Crystal record: NiIrPt4Al8 (P2/m)

This crystal was derived from RhPt2Al4 (R-3m; itself a constructed crystal) by replacing 50% of the Rh by Ir in an ordered pattern, then replacing Rh by Ni.

How was it computed?
r2SCAN: meta-GGA DFT (our DFT code), gave the structure
HSE06: hybrid DFT (our DFT code), relaxed for itself
PBEsol: plane-wave DFT (our DFT code), relaxed for itself

Computing times, on virtual CPUs of a shared AMD EPYC server
Method | k-points | One run
r2SCAN (our DFT code) | 8×5×5 | 94 s on 1 CPU
PBEsol (our DFT code) | 8×5×5 | 59 s on 1 CPU
SCAN (VASP) | 8×5×5 | not given
HSE06 (our DFT code) | 8×5×5 | 66 s on 8 CPUs
One run is the wall time to compute the 14-atom cell from scratch, at fixed geometry with those k-points, plus any analysis of its bands, orbitals and charges, which differs between methods.

The properties listed below are for a state with no moment on Ni. HSE06 tends to make a metal's bands too wide and its moments too large, so a GGA is often nearer to measurement. The density of states is a broadened average over interpolated bands, and can be 20% or more from the value at the Fermi level itself.

Where are the atoms?
The crystal is monoclinic (P2/m). Its primitive cell in extended XYZ format, in Å:
14
Lattice="2.1072 3.6498 0 -2.0913 1.2074 6.8175 6.3073 -3.6415 0.0137" pbc="T T T"
Al 0.02 -0.012 2.634
Al 4.199 0.009 2.618
Al 4.196 -2.422 4.197
Al 2.124 1.207 4.213
Al 6.29 -1.199 0.934
Al 2.127 -1.228 0.931
Al 0.033 2.414 5.897
Al 2.089 -1.206 5.9
Ir 0 0 0
Ni 4.207 0.004 0.007
Pt 0.008 -0.005 5.137
Pt 4.209 0.003 5.147
Pt 4.207 -2.429 1.694
Pt 2.114 1.213 1.684

What does the calculation predict?
Property | Method and value
Formation energy (eV/atom) | r2SCAN gives −1.008, HSE06 gives −1.089, PBEsol gives −0.928
Volume per atom (Å³) | r2SCAN gives 14.96, HSE06 gives 14.91, PBEsol gives 14.89
Bulk modulus (GPa) | r2SCAN gives 176, PBEsol gives 173
Density of states within 0.4 eV of E_F (states/eV per atom) | r2SCAN gives 0.24, HSE06 gives 0.20, PBEsol gives 0.25

It has no band gap in r2SCAN. It has none in HSE06 either.

What is known of its stability?
At 0 K, PBEsol finds no imaginary vibration at the zone centre.